Relaxed point defects in AsIBe2 (I-42d)

Each is one defect in a periodic cell, named by the atoms that it adds and removes. Nearby atoms may have rearranged, and its site needn't be the most stable one. Unless it was free, the lattice is the bulk crystal's, which may come from another functional.

Li in place of one Be atom (As12Be23I12Li, charge -1), loosely relaxed in r2SCAN:
48
Lattice="2.7683 -8.3048 -5.4808 2.7683 8.3048 -5.4808 8.3048 -2.7683 5.4808" pbc="T T T"
As 5.547 -2.737 -8.221
I 8.397 -0.043 -8.16
As 5.471 2.872 -8.131
Be 6.966 -1.748 -6.86
Be 4.197 -3.762 -6.837
Be 4.121 1.876 -6.813
I 5.629 -5.482 -5.53
As 2.78 -2.769 -5.489
As 8.327 -2.758 -5.469
I 5.544 0.01 -5.481
I 5.511 5.577 -5.445
Be 12.881 -4.144 -4.152
Li 3.885 -6.915 -4.104
Be 7.321 -4.168 -4.134
Be 3.781 -1.377 -4.123
Be 9.35 -1.381 -4.103
Be 7.306 1.378 -4.123
Be 3.762 4.187 -4.118
As 2.76 -0.007 -2.754
I 5.547 2.759 -2.77
I 11.027 2.753 -2.782
As 8.264 5.511 -2.798
As 8.309 -5.55 -2.744
I 5.534 -2.768 -2.739
I 11.081 -2.761 -2.728
As 8.298 -0.011 -2.748
Be 6.94 -6.58 -1.361
Be 9.712 -4.536 -1.394
Be 1.344 -1.017 -1.407
Be 6.903 -1.014 -1.381
Be 4.14 1.018 -1.38
Be 9.658 1.02 -1.369
Be 6.922 4.529 -1.372
Be 4.116 -4.53 -1.333
As 11.01 5.459 -0.104
I 8.337 -8.313 0.023
As 5.541 -5.55 -0.019
I 8.305 -2.779 0.007
As 5.515 -0.012 -0.011
As 11.013 0.026 0.038
I 8.258 2.743 0.009
Be 10.088 -6.908 1.396
Be 6.538 -4.197 1.38
Be 4.481 -1.376 1.373
Be 10.032 -1.373 1.397
Be 6.535 1.371 1.352
I 8.292 -0.003 2.759
Be 6.881 -1.857 4.068

Li in place of one Be atom (As12Be23I12Li, charge +1, atomic moments summing to 1.1 μB), relaxed in r2SCAN:
48
Lattice="2.7683 -8.3048 -5.4808 2.7683 8.3048 -5.4808 8.3048 -2.7683 5.4808" pbc="T T T"
As 5.554 -2.736 -8.234
I 8.357 -0.027 -8.178
As 5.365 2.953 -8.004
Be 6.965 -1.755 -6.868
Be 4.215 -3.758 -6.839
Be 4.121 1.67 -6.77
I 5.586 -5.499 -5.523
As 2.802 -2.765 -5.493
As 8.317 -2.77 -5.475
I 5.55 0 -5.471
I 5.518 5.576 -5.433
Li 3.786 -6.91 -4.14
Be 7.312 -4.161 -4.125
Be 12.772 -4.187 -4.109
Be 3.788 -1.394 -4.095
Be 9.316 -1.396 -4.106
Be 7.301 1.4 -4.113
Be 3.789 4.161 -4.101
As 8.3 -0.008 -2.757
I 5.555 2.769 -2.751
As 8.312 -5.537 -2.746
I 5.539 -2.772 -2.727
I 11.083 -2.769 -2.728
As 2.777 -0.002 -2.742
As 8.321 5.506 -2.741
Be 1.39 -1.089 -1.463
Be 9.652 -9.903 -1.439
Be 6.925 -6.531 -1.384
Be 9.695 -4.55 -1.368
Be 6.92 -1.006 -1.374
Be 4.157 1.019 -1.373
Be 9.673 0.983 -1.375
Be 6.923 4.519 -1.363
Be 4.164 -4.444 -1.3
As 10.856 5.329 -0.248
I 8.337 -8.304 0.007
As 5.55 -5.534 -0.002
I 8.321 -2.773 0
As 5.537 -0.001 -0.004
As 11.051 0.019 0.026
I 8.286 2.737 -0.002
Be 10.081 -6.918 1.316
Be 6.581 -4.142 1.337
Be 10.059 -1.403 1.375
Be 4.532 -1.349 1.394
Be 6.534 1.379 1.368
I 8.313 -5.578 2.709
I 8.318 0.005 2.747

Li in place of one Be atom (As12Be23I12Li, atomic moments summing to 0.6 μB), relaxed in r2SCAN:
48
Lattice="2.7683 -8.3048 -5.4808 2.7683 8.3048 -5.4808 8.3048 -2.7683 5.4808" pbc="T T T"
As 5.543 -2.748 -8.232
I 8.393 -0.051 -8.154
As 5.341 2.938 -8.032
Be 4.192 -3.774 -6.85
Be 6.967 -1.772 -6.874
Be 4.081 1.689 -6.787
I 5.642 -5.463 -5.53
As 2.782 -2.776 -5.494
As 8.333 -2.761 -5.476
I 5.533 0.001 -5.477
I 5.509 5.568 -5.457
Li 3.952 -6.871 -4.087
Be 7.337 -4.169 -4.139
Be 12.855 -4.157 -4.145
Be 3.758 -1.392 -4.103
Be 9.332 -1.372 -4.115
Be 7.299 1.395 -4.123
Be 3.771 4.166 -4.115
As 8.295 -0.003 -2.757
I 5.55 2.761 -2.77
As 8.281 5.506 -2.791
As 8.313 -5.551 -2.747
I 5.525 -2.776 -2.741
I 11.068 -2.769 -2.729
As 2.76 0.004 -2.746
Be 6.947 -6.576 -1.372
Be 9.695 -4.544 -1.38
Be 1.362 -0.962 -1.368
Be 6.914 -1.008 -1.379
Be 4.157 1.02 -1.389
Be 9.663 1.019 -1.382
Be 6.932 4.521 -1.375
Be 4.149 -4.484 -1.323
As 10.993 5.502 -0.053
I 8.333 -8.314 0.013
As 5.549 -5.553 -0.026
I 8.304 -2.777 0.002
As 5.526 -0.005 -0.014
As 11.025 0.021 0.022
I 8.272 2.741 0.004
Be 10.031 -6.922 1.316
Be 6.547 -4.17 1.342
Be 4.515 -1.38 1.358
Be 10.035 -1.371 1.395
Be 6.543 1.371 1.355
I 8.292 -5.553 2.712
I 8.297 -0.008 2.754
Be 6.893 -1.829 4.059
